Relaxed crystal structures

MgIrO4 (P21/c), relaxed in r2SCAN:
{"group": "P2_1/c", "cell": {"a": 5.598, "b": 4.62, "c": 5.443, "beta": 112.76}, "sites": [["Mg", "2a", 0, 0, 0], ["Ir", "2d", 0.5, 0, 0.5], ["O", "4e", 0.1793, 0.1867, 0.3731], ["O", "4e", 0.3561, 0.7096, 0.664]]}

MgIrO4 (P2/c), relaxed in r2SCAN:
{"group": "P2/c", "cell": {"a": 4.528, "b": 5.64, "c": 5.081, "beta": 91.96}, "sites": [["Mg", "2f", 0.5, 0.6579, 0.25], ["Ir", "2e", 0, 0.1555, 0.25], ["O", "4g", 0.2213, 0.8919, 0.434], ["O", "4g", 0.256, 0.3759, 0.3988]]}

MgIrO4 (P2/c), relaxed in PBEsol:
{"group": "P2/c", "cell": {"a": 4.473, "b": 5.632, "c": 5.134, "beta": 92.28}, "sites": [["Mg", "2f", 0.5, 0.6533, 0.25], ["Ir", "2e", 0, 0.1514, 0.25], ["O", "4g", 0.2195, 0.8915, 0.4349], ["O", "4g", 0.2581, 0.3737, 0.3986]]}

MgIrO4 (P21/c), relaxed in PBEsol:
{"group": "P2_1/c", "cell": {"a": 5.587, "b": 4.612, "c": 5.404, "beta": 112.23}, "sites": [["Mg", "2a", 0, 0, 0], ["Ir", "2d", 0.5, 0, 0.5], ["O", "4e", 0.1784, 0.187, 0.3724], ["O", "4e", 0.3578, 0.7094, 0.6615]]}

Al2IrO6 (P42/mnm), relaxed in r2SCAN:
{"group": "P4_2/mnm", "cell": {"a": 4.398, "c": 8.813}, "sites": [["Al", "4e", 0, 0, 0.332], ["Ir", "2a", 0, 0, 0], ["O", "4f", 0.3031, 0.3031, 0], ["O", "8j", 0.301, 0.301, 0.3299]]}

Sc2IrO6 (P321), relaxed in r2SCAN:
{"group": "P321", "cell": {"a": 8.734, "c": 4.776}, "sites": [["Sc", "3e", 0.3653, 0, 0], ["Sc", "3f", 0.7002, 0, 0.5], ["Ir", "1a", 0, 0, 0], ["Ir", "2d", "1/3", "2/3", 0.4994], ["O", "6g", 0.1186, 0.9073, 0.779], ["O", "6g", 0.4224, 0.5457, 0.7245], ["O", "6g", 0.2339, 0.7777, 0.2729]]}

MgIr2O6 (P42/mnm), relaxed in r2SCAN:
{"group": "P4_2/mnm", "cell": {"a": 4.519, "c": 9.289}, "sites": [["Mg", "2a", 0, 0, 0], ["Ir", "4e", 0, 0, 0.3318], ["O", "4f", 0.3137, 0.3137, 0], ["O", "8j", 0.3008, 0.3008, 0.3306]]}
